Relaxed structures from a DFT study of one H2O molecule in amorphous HfAl2O5

They can include metastable forms, forms that only their symmetry keeps from distorting, and reference structures, such as a clean host or a free molecule. Many lattices were held, and may come from another functional. Learned potentials proposed many of the starting structures, and made any amorphous part.

A cell of the film with one added H2O (28 Al, 2 H, 14 Hf and 71 O atoms), relaxed in r2SCAN+rVV10:
115
Lattice="10.7023 0.4296 -0.0878 0.433 10.5513 0.0569 -0.091 0.0595 11.0292" pbc="T T T"
O 6.89 6.808 -0.012
Al 9.369 4.754 0.299
O 4.747 10.385 0.338
O 1.989 4.522 0.378
Al 3.573 5.69 0.487
O 9.916 6.412 0.555
O 7.746 4.168 0.727
O 5.522 2.23 0.877
O 4.329 7.407 0.879
O 10.57 1.015 1.143
O 9.785 9.248 1.084
O 2.326 2.076 1.238
H 0.73 1.055 1.321
Al 3.918 1.244 1.252
Al 6.009 7.606 1.304
O 6.854 9.178 1.359
H 9.77 1.573 1.629
O 1.228 7.063 1.664
O 10.533 4.35 1.798
O 2.765 9.772 1.792
Al 7.051 2.983 1.948
O 3.625 4.931 2.2
Al 8.414 9.003 2.165
O 8.817 2.283 2.34
Hf 1.893 3.805 2.341
Hf 0.899 9.054 2.317
O 8.399 7.26 2.466
Hf 10.407 6.615 2.599
O 4.057 0.769 2.905
O 5.906 6.827 2.913
O 6.602 4.454 2.976
O 6.624 1.837 3.304
Al 9.846 3.475 3.267
Al 7.501 5.997 3.272
Al 4.91 4.874 3.388
Al 3.513 9.796 3.436
O 8.531 10.07 3.5
O 0.835 2.435 3.74
O 9.135 5.188 3.725
O 10.46 8.271 3.729
O 1.195 5.181 3.797
O 2.281 8.447 3.803
O 11.018 10.811 3.77
Al 8.219 1.293 3.886
Al 5.055 1.654 4.016
O 4.787 8.893 4.243
O 4.493 3.318 4.27
Al 0.917 0.913 4.706
O 8.87 2.928 4.71
Al 5.545 7.364 4.672
Al 9.781 9.64 4.844
O 2.501 0.134 4.908
O 4.616 5.844 4.883
O 7.282 6.48 5.014
O 5.247 0.584 5.371
O 8.679 0.614 5.478
Al 1.279 5.062 5.538
Al 1.918 8.214 5.466
Hf 8.554 4.646 5.694
Al 4.582 9.683 5.89
O 2.484 3.844 5.988
O 10.696 4.531 6.212
O 8.899 8.607 6.157
O 0.561 9.101 6.192
Hf 4.5 4.27 6.257
O 1.403 6.665 6.3
O 5.933 8.269 6.299
O 0.298 1.352 6.416
O 6.681 4.314 6.431
Al 7.632 7.424 6.506
O 3.248 8.571 6.615
Al 9.07 1.477 6.934
Al 1.431 2.746 6.912
Al 5.766 1.008 6.969
O 9.087 6.263 6.992
O 5.043 2.596 7.271
O 2.497 1.396 7.482
O 7.335 1.461 7.475
O 8.813 3.355 7.495
Hf 10.391 8.09 7.463
O 3.924 5.497 7.671
O 5.157 10.263 7.652
Al 6.933 3.173 7.794
Hf 1.531 10.446 8.005
Hf 2.963 7.098 8.209
O 7.07 7.299 8.177
Al 5.836 8.62 8.241
O 10.131 10.81 8.212
Hf 10.004 4.862 8.396
O 1.15 3.489 8.468
O 1.328 8.434 8.541
Al 3.742 1.053 8.732
O 0.431 6.082 8.81
O 4.426 8.044 9.112
O 6.463 3.765 9.346
O 3.107 10.271 9.339
O 5.406 1.332 9.422
O 9.536 8.416 9.476
O 6.937 9.219 9.591
O 0.549 0.987 9.735
O 8.435 5.626 9.674
Al 7.916 7.514 9.725
O 3.381 2.524 9.834
Al 5.049 3.063 10.226
O 10.187 3.869 10.207
Hf 1.429 2.788 10.328
O 2.541 6.825 10.278
Hf 10.162 10.65 10.335
Al 6.709 5.143 10.473
Hf 0.512 7.1 10.668
O 8.055 0.94 10.806
O 4.886 4.828 10.842
Hf 6.684 10.695 10.844
Hf 3.245 8.999 10.931
O 1.145 9.047 11.02

A cell of the film with one added H2O (28 Al, 2 H, 14 Hf and 71 O atoms), relaxed in r2SCAN+rVV10:
115
Lattice="10.7023 0.4296 -0.0878 0.433 10.5513 0.0569 -0.091 0.0595 11.0292" pbc="T T T"
O 1.222 8.773 0.1
Al 9.4 4.612 0.249
O 1.957 4.631 0.264
O 7.059 6.707 0.262
Al 3.626 5.684 0.388
O 0.216 1.01 0.507
O 5.445 1.928 0.576
O 7.802 4.052 0.696
O 4.403 7.407 0.698
O 9.959 6.196 0.787
Al 3.93 1.144 1.191
O 2.574 2.244 1.288
Al 6.032 7.733 1.264
O 9.87 9.633 1.313
O 10.808 3.829 1.364
O 6.817 9.38 1.366
O 2.997 9.626 1.736
O 1.212 6.962 1.751
Al 10.591 2.148 2.133
O 3.63 5.068 2.112
Al 7.374 3.187 2.187
Al 8.384 9.305 2.215
Hf 1.939 3.893 2.347
Hf 1.112 8.977 2.281
O 8.904 2.303 2.595
O 8.482 7.581 2.579
O 4.212 0.648 2.829
Hf 10.341 6.691 2.785
O 6.586 4.657 2.874
O 5.909 7.085 2.913
O 6.56 1.884 3.101
Al 7.498 6.211 3.173
O 0.232 0.165 3.272
Al 4.893 4.932 3.303
Al 3.699 9.725 3.433
O 1.105 2.447 3.545
O 9.069 5.304 3.601
O 8.51 10.218 3.671
O 1.159 5.17 3.805
O 2.435 8.447 3.809
O 10.692 8.424 3.885
Al 8.097 1.468 4.028
Al 5.052 1.728 3.964
O 4.462 3.403 4.181
O 4.888 8.97 4.547
Al 1.107 1.04 4.569
O 2.6 0.183 4.797
O 4.572 5.888 4.779
Al 5.558 7.368 4.78
O 7.299 6.526 4.919
Al 9.675 9.662 4.943
O 7.869 2.985 4.979
Al 1.655 8.094 5.315
O 9.074 0.829 5.442
O 5.1 0.867 5.47
Hf 8.52 4.678 5.516
Al 1.26 4.916 5.536
Al 4.358 10.013 5.937
O 8.803 8.611 6.03
O 2.531 3.791 6.076
O 10.569 4.536 6.095
Hf 4.546 4.417 6.221
O 1.554 6.544 6.213
O 0.419 9.056 6.207
O 0.688 1.357 6.282
Al 7.638 7.351 6.479
O 5.872 7.601 6.591
O 2.913 8.786 6.617
O 6.682 4.773 6.755
O 9.068 6.258 6.974
Al 8.967 1.533 7.053
Al 1.85 2.502 7.054
Al 5.57 1.059 7.209
O 5.168 2.823 7.179
O 5.36 9.957 7.438
O 2.869 1.075 7.469
O 7.267 1.423 7.459
O 8.775 3.338 7.452
Hf 1.6 10.214 7.605
Al 6.919 3.23 7.722
O 3.853 5.543 7.734
Hf 9.966 8.092 7.702
H 6.437 5.759 8.044
Hf 2.649 7.079 8.076
Hf 10.042 4.76 8.242
O 7.837 7.997 8.156
Al 5.779 8.431 8.236
O 9.952 0.601 8.284
O 1.106 3.161 8.481
O 1.083 8.407 8.539
H 5.063 5.951 8.668
O 0.407 6.046 8.762
O 6.028 6.214 8.86
O 4.083 8.239 8.939
O 5.242 1.211 9.09
Al 3.463 0.891 9.189
O 6.514 3.6 9.39
O 2.35 10.518 9.518
O 8.473 5.665 9.675
O 3.252 2.54 9.852
Al 7.895 7.515 9.897
O 9.578 8.383 9.863
O 6.523 8.916 9.853
O 10.085 3.774 10.006
Al 4.988 3.024 10.151
O 2.525 6.795 10.205
Al 6.724 5.103 10.433
O 8.023 0.716 10.515
Hf 10.278 10.627 10.454
Hf 1.301 2.818 10.597
Hf 6.604 10.73 10.701
O 4.884 4.751 10.803
Hf 0.529 6.845 10.768
Hf 3.159 8.878 10.782
O 4.4 10.542 10.919

A cell of the film with one added H2O (28 Al, 2 H, 14 Hf and 71 O atoms), relaxed in r2SCAN+rVV10:
115
Lattice="10.7023 0.4296 -0.0878 0.433 10.5513 0.0569 -0.091 0.0595 11.0292" pbc="T T T"
O 2.006 4.602 0.324
Al 9.429 4.632 0.279
Al 3.614 5.709 0.431
O 0.233 1.081 0.533
O 7.795 4.153 0.718
O 9.982 6.26 0.674
O 5.592 2.39 0.797
O 4.358 7.435 0.802
O 7.038 8.929 1.077
O 9.848 9.502 1.139
Al 6.046 7.489 1.19
Al 4.138 1.255 1.348
O 2.659 2.257 1.269
O 10.747 3.942 1.516
O 1.204 7.016 1.686
O 5.815 0.328 1.82
O 2.914 9.704 1.783
Al 7.105 3.071 1.975
Al 10.476 2.203 2.134
Al 8.467 9.044 2.117
O 3.673 5.038 2.15
Hf 1.015 8.983 2.248
H 6.17 10.003 2.283
O 8.696 2.181 2.408
Hf 1.994 3.83 2.387
O 8.454 7.321 2.466
H 6.23 1.012 2.638
Hf 10.388 6.588 2.704
O 5.913 6.865 2.858
O 6.62 4.509 2.995
O 3.859 0.945 3.102
O 0.078 0.18 3.251
Al 7.532 6.062 3.275
O 6.493 1.873 3.431
Al 4.932 5.015 3.357
Al 3.486 9.862 3.504
O 1.063 2.4 3.559
O 8.394 10.043 3.554
O 9.127 5.288 3.741
O 10.463 8.361 3.721
O 1.22 5.185 3.82
O 2.299 8.453 3.805
Al 8.193 1.347 3.977
Al 4.888 1.788 4.256
O 4.454 3.49 4.291
O 4.829 9.016 4.264
Al 0.954 1 4.599
Al 5.576 7.463 4.647
O 4.587 5.992 4.843
Al 9.553 9.451 4.912
O 7.25 6.66 4.958
O 8.531 2.783 5.064
O 2.813 10.612 5.074
O 8.992 0.543 5.388
Al 1.874 8.135 5.431
O 5.127 0.687 5.584
Hf 8.653 4.624 5.592
Al 1.311 4.979 5.554
Al 4.586 9.715 5.992
O 2.548 3.848 6.089
O 0.48 8.99 6.131
O 10.699 4.541 6.223
O 0.418 1.426 6.277
Hf 4.594 4.445 6.259
O 1.431 6.605 6.29
O 8.767 8.598 6.293
O 5.835 8.272 6.361
O 6.744 4.572 6.454
Al 7.544 7.319 6.582
O 3.101 8.654 6.666
Al 9.084 1.677 6.755
Al 1.619 2.653 7.006
O 9.083 6.267 7.031
O 5.153 2.788 7.189
Al 5.648 1.079 7.285
O 7.353 1.483 7.339
O 2.64 1.277 7.48
O 8.816 3.403 7.518
Hf 10.354 7.947 7.465
Hf 1.643 10.287 7.576
Al 6.964 3.249 7.684
O 3.951 5.604 7.698
O 5.042 10.197 7.777
Hf 2.819 7.06 8.24
O 6.908 7.151 8.212
O 10.075 0.721 8.282
Al 5.744 8.557 8.269
Hf 10.051 4.775 8.373
O 1.215 8.424 8.499
O 1.12 3.236 8.558
O 0.576 5.997 8.785
Al 3.581 0.91 9.037
O 4.24 8.17 9.125
O 5.401 1.35 9.241
O 6.502 3.721 9.299
O 9.52 8.256 9.436
O 2.555 10.438 9.449
O 6.918 9.166 9.517
O 8.529 5.595 9.665
Al 7.877 7.446 9.674
O 3.328 2.533 9.837
Al 5.014 3.106 10.146
O 10.136 3.735 10.107
O 2.508 6.861 10.302
Al 6.772 5.058 10.412
Hf 10.281 10.819 10.394
O 8.05 0.898 10.627
Hf 1.415 2.844 10.596
O 4.884 4.864 10.724
Hf 0.482 6.996 10.679
Hf 6.694 10.691 10.762
O 6.81 6.743 10.944
Hf 3.193 8.997 10.887
O 4.519 10.631 11.024
O 1.112 8.967 11.056

A cell of the film with one added H2O (28 Al, 2 H, 14 Hf and 71 O atoms), relaxed in r2SCAN+rVV10:
115
Lattice="10.7023 0.4296 -0.0878 0.433 10.5513 0.0569 -0.091 0.0595 11.0292" pbc="T T T"
O 4.7 10.451 0.151
O 1.982 4.619 0.332
Al 9.403 4.652 0.296
Al 3.588 5.682 0.401
O 0.236 1.092 0.562
O 7.778 4.125 0.734
O 9.934 6.284 0.718
O 5.538 2.291 0.775
O 4.294 7.39 0.801
O 6.947 8.855 0.954
Al 4.027 1.339 1.172
Al 5.979 7.452 1.172
O 9.781 9.604 1.197
O 2.564 2.269 1.373
O 10.748 3.951 1.499
O 1.156 7.06 1.716
O 2.841 9.735 1.743
O 6.653 0.278 1.808
Al 7.202 3.103 2.079
O 3.674 5.035 2.136
Al 8.286 9.245 2.11
Al 10.518 2.234 2.171
H 6.252 10.423 2.193
Hf 0.978 9.04 2.267
Hf 1.96 3.913 2.417
H 6.67 1.058 2.54
O 8.762 2.197 2.451
O 8.45 7.491 2.572
O 4.247 0.723 2.825
Hf 10.338 6.68 2.752
O 5.9 6.857 2.848
O 6.653 4.54 3.03
O 0.104 0.227 3.302
Al 4.938 4.963 3.337
Al 7.529 6.142 3.284
Al 3.577 9.832 3.392
O 6.611 1.938 3.474
O 1.064 2.472 3.591
O 9.11 5.337 3.743
O 8.519 10.036 3.669
O 1.185 5.235 3.846
O 2.313 8.54 3.797
O 10.604 8.339 3.926
Al 8.291 1.34 4.05
Al 4.97 1.71 4.13
O 4.427 3.399 4.213
O 4.833 8.959 4.246
Al 1.064 1.042 4.585
Al 5.541 7.418 4.663
O 2.593 0.222 4.826
O 4.575 5.924 4.819
O 7.219 6.638 4.985
Al 9.554 9.45 5.018
O 8.661 2.788 5.087
Al 1.714 8.112 5.35
O 8.953 0.53 5.515
O 5.179 0.662 5.511
Hf 8.623 4.629 5.594
Al 1.278 4.982 5.572
Al 4.524 9.739 5.915
O 2.515 3.829 6.066
Hf 4.542 4.383 6.228
O 0.439 9.011 6.219
O 0.453 1.376 6.251
O 10.703 4.504 6.265
O 1.39 6.605 6.312
O 6.71 4.498 6.415
O 5.785 8.239 6.361
O 8.731 8.578 6.362
Al 7.51 7.299 6.601
O 3.001 8.717 6.59
Al 9.075 1.686 6.817
Al 1.547 2.667 7.003
O 9.058 6.234 7.036
Al 5.643 1.052 7.213
O 5.097 2.752 7.208
O 7.327 1.487 7.354
O 2.589 1.29 7.46
O 8.782 3.403 7.544
Hf 10.318 7.931 7.518
O 3.915 5.598 7.636
Hf 1.609 10.268 7.618
Al 6.928 3.229 7.688
O 4.997 10.206 7.71
Hf 2.799 7.07 8.201
O 6.856 7.095 8.215
Al 5.711 8.546 8.217
O 10.083 0.759 8.323
Hf 10.024 4.761 8.393
O 1.19 8.41 8.543
O 1.114 3.224 8.597
O 0.533 5.98 8.807
Al 3.563 0.923 8.929
O 4.218 8.164 9.089
O 5.342 1.309 9.231
O 6.483 3.675 9.308
O 6.916 9.158 9.42
O 9.482 8.227 9.468
O 2.62 10.41 9.456
O 8.504 5.579 9.687
Al 7.817 7.427 9.682
O 3.294 2.412 9.968
Al 5.002 3.045 10.146
O 10.09 3.723 10.126
O 2.483 6.851 10.271
Al 6.743 5.008 10.419
Hf 10.248 10.842 10.435
O 8.025 0.94 10.506
Hf 1.347 2.849 10.649
O 4.844 4.801 10.711
Hf 0.46 6.995 10.699
Hf 6.698 10.651 10.705
O 6.747 6.684 10.938
Hf 3.175 8.977 10.886
O 1.069 8.966 11.065

A cell of the film (28 Al, 14 Hf and 70 O atoms), relaxed in r2SCAN+rVV10:
112
Lattice="10.7023 0.4296 -0.0878 0.433 10.5513 0.0569 -0.091 0.0595 11.0292" pbc="T T T"
O 4.687 10.452 0.172
Al 9.335 4.793 0.303
O 1.964 4.567 0.391
Al 3.581 5.697 0.483
O 9.844 6.474 0.549
O 7.722 4.201 0.732
O 5.599 2.172 0.803
O 4.326 7.442 0.838
O 9.809 9.491 1.154
Al 4.014 1.247 1.267
Al 6.009 7.646 1.257
O 6.858 9.233 1.288
O 2.575 2.246 1.373
O 1.193 7.022 1.648
O 10.539 4.43 1.787
O 2.794 9.762 1.772
Al 7.072 2.986 1.97
Al 8.403 9.094 2.15
O 3.633 5.018 2.203
O 8.743 2.323 2.334
Hf 0.957 9.004 2.312
Hf 1.916 3.871 2.379
O 8.425 7.346 2.475
Hf 10.382 6.608 2.61
O 4.197 0.674 2.889
O 5.938 6.921 2.879
O 6.582 4.495 2.964
Al 9.827 3.453 3.169
Al 7.494 6.048 3.242
O 6.609 1.877 3.379
Al 4.898 4.843 3.383
Al 3.548 9.8 3.425
O 8.476 10.064 3.561
O 11.038 10.845 3.601
O 0.834 2.52 3.689
O 9.106 5.205 3.688
O 1.203 5.23 3.845
O 10.511 8.265 3.782
O 2.345 8.403 3.764
Al 8.24 1.322 3.872
Al 5.055 1.623 4.089
O 4.445 3.306 4.259
O 4.788 8.905 4.29
Al 0.908 0.97 4.543
Al 5.562 7.373 4.642
O 8.941 2.935 4.704
O 2.461 0.181 4.809
O 4.632 5.855 4.846
Al 9.712 9.606 4.856
O 7.284 6.529 4.989
Al 1.86 8.123 5.373
O 5.22 0.61 5.506
O 8.773 0.63 5.478
Al 1.302 5.003 5.564
Hf 8.594 4.642 5.657
Al 4.631 9.673 5.931
O 2.514 3.825 6.07
O 0.518 9.035 6.132
Hf 4.536 4.298 6.24
O 8.854 8.602 6.213
O 0.391 1.323 6.274
O 10.721 4.518 6.254
O 1.452 6.621 6.299
O 5.875 8.235 6.331
O 6.733 4.369 6.404
Al 7.591 7.389 6.53
O 3.099 8.708 6.612
Al 9.128 1.515 6.944
Al 1.497 2.639 6.928
O 9.091 6.243 7
Al 5.711 1.01 7.177
O 5.132 2.685 7.231
O 2.612 1.299 7.396
Hf 10.38 7.944 7.425
O 7.37 1.434 7.482
O 8.82 3.342 7.465
O 3.966 5.546 7.649
Hf 1.693 10.242 7.561
Al 6.949 3.181 7.75
O 5.087 10.186 7.718
Hf 2.882 7.04 8.229
O 6.981 7.197 8.179
O 10.063 0.591 8.256
Al 5.784 8.554 8.259
Hf 10.034 4.768 8.403
O 1.025 3.112 8.536
O 1.258 8.371 8.491
O 0.547 5.959 8.762
Al 3.61 0.957 8.858
O 4.305 8.109 9.102
O 5.37 1.313 9.268
O 6.462 3.74 9.326
O 2.754 10.34 9.348
O 9.53 8.272 9.367
O 6.935 9.173 9.542
O 8.425 5.59 9.649
Al 7.906 7.445 9.68
O 3.336 2.468 9.87
Al 5.023 3.049 10.175
O 10.213 3.962 10.237
O 2.535 6.805 10.274
Hf 10.249 10.773 10.381
Hf 1.396 2.761 10.545
Al 6.694 5.118 10.455
Hf 0.501 7.033 10.626
O 8.036 0.951 10.656
Hf 6.7 10.706 10.743
O 4.86 4.806 10.811
Hf 3.191 9.01 10.905
O 0.34 1.126 11.018
O 6.784 6.856 10.994
O 1.106 8.971 11.024

A cell of the film (28 Al, 14 Hf and 70 O atoms), relaxed in r2SCAN+rVV10:
112
Lattice="10.7023 0.4296 -0.0878 0.433 10.5513 0.0569 -0.091 0.0595 11.0292" pbc="T T T"
O 6.911 6.775 0.011
O 4.668 10.474 0.094
O 2.016 4.624 0.33
Al 9.408 4.621 0.313
O 0.26 1.094 0.54
Al 3.629 5.73 0.454
O 7.775 4.118 0.749
O 9.964 6.258 0.681
O 5.609 2.134 0.759
O 4.361 7.453 0.804
Al 4.043 1.251 1.234
O 9.793 9.542 1.164
O 2.627 2.276 1.32
Al 6.03 7.658 1.263
O 6.835 9.275 1.274
O 10.772 3.942 1.504
O 1.179 7.03 1.688
O 2.854 9.697 1.749
Al 7.173 3.003 2.054
Al 8.378 9.152 2.146
Al 10.535 2.211 2.158
O 3.667 5.062 2.17
Hf 0.983 9.002 2.255
O 8.789 2.191 2.434
Hf 1.984 3.883 2.412
O 8.402 7.405 2.432
Hf 10.344 6.638 2.707
O 4.152 0.704 2.882
O 5.914 6.909 2.873
O 6.631 4.516 2.989
Al 7.509 6.099 3.248
O 0.122 0.194 3.268
O 6.584 1.874 3.358
Al 4.936 4.918 3.356
Al 3.556 9.797 3.418
O 1.1 2.426 3.573
O 8.43 10.056 3.607
O 9.104 5.329 3.723
O 1.178 5.217 3.822
O 10.472 8.359 3.772
O 2.282 8.471 3.796
Al 8.187 1.334 3.97
Al 5.024 1.666 4.079
O 4.437 3.365 4.219
O 4.787 8.922 4.295
Al 1.038 1.004 4.583
Al 5.562 7.407 4.663
O 4.603 5.906 4.827
Al 9.545 9.461 4.948
O 2.954 10.677 4.949
O 7.253 6.619 4.976
O 8.571 2.793 5.08
O 8.948 0.543 5.426
Al 1.836 8.135 5.413
O 5.181 0.655 5.504
Hf 8.601 4.647 5.584
Al 1.272 4.988 5.551
Al 4.551 9.728 5.932
O 2.506 3.838 6.054
O 0.412 1.393 6.243
Hf 4.542 4.368 6.227
O 10.686 4.521 6.24
O 0.469 9.008 6.153
O 1.406 6.609 6.292
O 8.76 8.583 6.315
O 6.704 4.528 6.447
O 5.832 8.242 6.37
Al 7.524 7.316 6.595
O 3.065 8.683 6.642
Al 9.053 1.735 6.705
Al 1.537 2.675 6.982
O 9.063 6.251 7.045
Al 5.663 1.064 7.187
O 5.117 2.753 7.21
O 2.583 1.298 7.438
O 7.346 1.498 7.353
O 8.785 3.42 7.53
Hf 10.344 7.936 7.481
Hf 1.6 10.285 7.613
Al 6.93 3.252 7.716
O 3.924 5.578 7.651
O 5.032 10.215 7.72
Hf 2.83 7.061 8.217
O 6.898 7.15 8.235
Al 5.739 8.568 8.246
O 10.092 0.736 8.335
Hf 10.018 4.774 8.388
O 1.213 8.406 8.511
O 1.099 3.231 8.571
O 0.554 5.983 8.795
Al 3.569 0.955 8.917
O 4.245 8.163 9.097
O 5.362 1.34 9.216
O 6.481 3.74 9.333
O 9.507 8.24 9.443
O 2.623 10.429 9.434
O 6.906 9.175 9.525
O 8.476 5.596 9.704
Al 7.869 7.436 9.691
O 3.318 2.489 9.891
O 10.108 3.741 10.121
Al 5.024 3.064 10.166
O 2.518 6.864 10.293
Hf 10.262 10.844 10.43
Al 6.75 5.089 10.486
O 8.037 0.947 10.642
Hf 1.385 2.871 10.621
Hf 0.483 6.987 10.682
Hf 6.681 10.73 10.707
O 4.898 4.815 10.813
Hf 3.18 8.989 10.872
O 1.074 8.969 11.044

A cell of the film (28 Al, 14 Hf and 70 O atoms), relaxed in r2SCAN+rVV10:
112
Lattice="10.7325 -0.2375 -0.228 -0.2311 10.6139 0.0199 -0.227 0.023 10.953" pbc="T T T"
O 9.344 3.959 -0.152
O 9.456 0.06 -0.007
Hf 3.79 6.572 0.063
Al 9.053 7.235 0.06
Hf 8.852 2.062 0.383
O 10.492 8.466 0.392
O 5.603 9.815 0.439
Al 5.495 3.397 0.514
O 4.458 4.785 0.468
Al 6.221 8.198 0.739
Hf 0.427 5.345 0.756
O 1.963 6.526 0.761
Al 4.644 0.276 1.122
O 0.286 2.5 1.144
O 7.168 3.346 1.188
O 7.909 8.202 1.214
O 2.808 10.038 1.216
O 4.731 2.028 1.358
O 9.526 6.047 1.437
Al 8.086 4.908 1.52
O 4.96 7.324 1.591
Hf 9.472 9.704 1.72
O 8.566 1 2.123
O 0.734 0.124 2.371
Al 1.061 1.835 2.565
O 1.09 4.648 2.643
O 7.01 5.954 2.567
O 8.977 3.763 2.752
O 4.876 0.153 2.989
Al 7.946 2.32 3.149
O 2.69 1.592 3.192
Al 5.305 6.584 3.249
Hf 2.366 10.081 3.182
Al 4.495 2.105 3.252
Al 7.859 7.386 3.329
O 4.196 3.96 3.429
O 9.132 8.65 3.427
Al 2.664 4.898 3.549
Al 10.548 3.86 3.597
O 3.466 6.465 3.623
O 6.303 2.51 3.733
O 6.241 8.185 3.672
O 1.304 8.527 3.736
O 0.121 2.366 3.919
Al 5.247 9.546 4.174
O 3.62 9.027 4.523
O 8.437 1.524 4.717
O 8.69 6.621 4.741
Al 5.427 4.006 4.849
Al 2.578 7.557 4.821
Al 10.132 1.122 4.923
O 5.693 5.814 4.911
O 1.074 6.508 4.943
O 1.889 4.106 4.965
Hf -0.273 8.189 5.122
O 0.128 10.499 5.119
O 4.529 2.179 5.203
O 10.013 4.205 5.249
O 5.918 10.247 5.673
O 7.028 3.76 5.824
Hf 6.685 1.667 5.871
Al 0.734 5.279 6.143
Hf 8.463 5.201 6.172
Hf 2.898 3.008 6.308
O 3.424 6.949 6.393
O 4.427 4.336 6.487
O 1.442 8.667 6.454
Al 5.036 6.183 6.598
O 9.576 8.811 6.562
O -0.16 1.756 6.82
O 10.376 6.227 6.781
O 2.404 1.248 7.086
O 6.155 7.585 7.145
Al 5.728 9.259 7.139
Hf 0.554 10.441 7.164
O 8.107 1.122 7.395
O 1.495 4.335 7.386
O 5.645 2.135 7.563
Al 9.427 2.272 7.694
O 8.95 3.925 7.9
O 4.181 9.156 7.904
O 8.15 6.203 7.978
Hf 2.596 7.967 8.033
Al 5.086 3.772 8.224
O 5.647 5.451 8.218
Hf 9.797 7.605 8.195
O 3.33 3.11 8.554
O 1.99 10.051 8.616
O 6.256 10.118 8.633
O 10.243 9.801 8.727
Al 2.924 1.141 8.833
Al 2.243 4.518 8.931
Al 6.663 6.832 8.89
O 2.988 6.089 9.054
Hf 8.301 10.425 9.127
Al 5.915 1.425 9.153
O 0.903 7.92 9.188
O 9.882 1.826 9.326
Al 8.662 4.984 9.362
O 8.175 8.292 9.42
O 4.401 0.626 9.704
Al 4.702 9.423 9.655
O 5.62 3.115 9.788
O 9.93 6.179 9.878
O 7.376 1.315 10.047
O 5.512 7.722 10.009
O 1.759 1.17 10.209
O 1.161 4.094 10.242
O 3.128 8.554 10.178
Al 0.617 2.426 10.445
O 7.46 5.945 10.441
Hf 1.222 9.522 10.481

A cell of the film with one added H2O (28 Al, 2 H, 14 Hf and 71 O atoms), relaxed in r2SCAN+rVV10:
115
Lattice="10.7325 -0.2375 -0.228 -0.2311 10.6139 0.0199 -0.227 0.023 10.953" pbc="T T T"
O 9.244 4.009 -0.127
O 9.383 0.043 0.01
Hf 3.751 6.564 0.059
Al 9.05 7.276 0.062
Hf 8.805 2.074 0.402
O 10.506 8.495 0.397
O 5.632 9.786 0.426
Al 5.487 3.408 0.539
O 4.271 4.678 0.54
Hf 0.37 5.353 0.747
O 1.938 6.511 0.749
Al 6.241 8.155 0.712
H 2.878 3.708 1.017
O 0.096 2.52 1.149
Al 4.726 0.183 1.228
H 3.38 2.284 1.184
O 2.494 2.802 1.198
O 7.124 3.365 1.199
O 7.913 8.197 1.247
O 2.859 10.059 1.262
O 4.766 1.966 1.384
O 9.512 6.077 1.443
Al 8.086 4.907 1.478
O 4.977 7.266 1.557
Hf 9.545 9.775 1.747
O 8.525 0.996 2.137
O 0.813 0.248 2.276
Al 1.232 1.999 2.462
O 7.009 5.939 2.545
O 1.086 4.677 2.639
O 8.964 3.765 2.731
O 4.967 0.146 3.041
Al 7.968 2.318 3.18
Al 5.332 6.572 3.249
Al 7.89 7.399 3.239
Hf 2.339 10.097 3.223
O 2.742 1.531 3.419
Al 4.54 2.045 3.385
O 9.159 8.668 3.404
O 4.195 3.919 3.465
Al 10.534 3.863 3.563
Al 2.671 4.904 3.567
O 3.486 6.462 3.615
O 6.253 8.168 3.654
O 1.283 8.526 3.714
O 6.328 2.503 3.756
O 0.192 2.389 3.853
Al 5.275 9.514 4.211
O 3.628 9.018 4.524
O 8.499 1.558 4.733
O 8.696 6.622 4.69
Al 2.583 7.556 4.816
Al 10.211 1.172 4.885
Al 5.447 3.998 4.878
O 5.7 5.804 4.916
O 1.086 6.506 4.923
O 1.9 4.116 4.967
Hf -0.277 8.174 5.104
O 0.16 10.516 5.088
O 10.016 4.208 5.219
O 4.603 2.173 5.276
O 5.944 10.242 5.692
O 7.052 3.767 5.829
Hf 6.744 1.669 5.907
Hf 8.475 5.218 6.147
Al 0.737 5.274 6.116
Hf 2.894 2.992 6.293
O 3.418 6.937 6.39
O 1.448 8.659 6.429
O 4.417 4.335 6.496
O 9.586 8.81 6.537
Al 5.033 6.179 6.598
O -0.124 1.773 6.81
O 10.375 6.235 6.755
O 2.42 1.223 7.06
O 6.153 7.581 7.135
Hf 0.548 10.435 7.14
Al 5.729 9.255 7.151
O 8.149 1.123 7.394
O 1.483 4.324 7.36
O 5.697 2.175 7.588
Al 9.467 2.282 7.708
O 8.967 3.937 7.895
O 4.179 9.129 7.907
O 8.144 6.211 7.963
Hf 2.582 7.96 8.022
Al 5.062 3.78 8.227
O 5.637 5.453 8.226
Hf 9.788 7.618 8.185
O 3.297 3.096 8.547
O 1.985 10.021 8.59
O 6.253 10.118 8.633
O 10.229 9.795 8.71
Al 2.899 1.12 8.812
Al 2.195 4.506 8.913
Al 6.655 6.842 8.876
Hf 8.524 -0.169 9.11
O 2.974 6.065 9.06
Al 5.883 1.442 9.168
O 0.891 7.917 9.182
O 9.877 1.826 9.349
Al 8.639 5 9.348
O 8.172 8.301 9.421
O 4.381 0.614 9.668
Al 4.692 9.421 9.653
O 5.547 3.13 9.815
O 9.905 6.198 9.881
O 7.356 1.347 10.019
O 5.493 7.717 9.986
O 1.691 1.119 10.155
O 1.058 4.121 10.188
O 3.114 8.545 10.198
O 7.432 5.98 10.435
Al 0.613 2.425 10.515
Hf 1.216 9.536 10.475
